Relaxed crystal structures

CoBe (Pm-3m), no spin, relaxed in r2SCAN:
{"group": "Pm-3m", "cell": {"a": 2.569}, "sites": [["Co", "1a", 0, 0, 0], ["Be", "1b", 0.5, 0.5, 0.5]]}

LiNi2Al (I4/mmm), relaxed in r2SCAN:
{"group": "I4/mmm", "cell": {"a": 3.895, "c": 5.858}, "sites": [["Al", "2a", 0, 0, 0], ["Li", "2b", 0, 0, 0.5], ["Ni", "4d", 0, 0.5, 0.25]]}
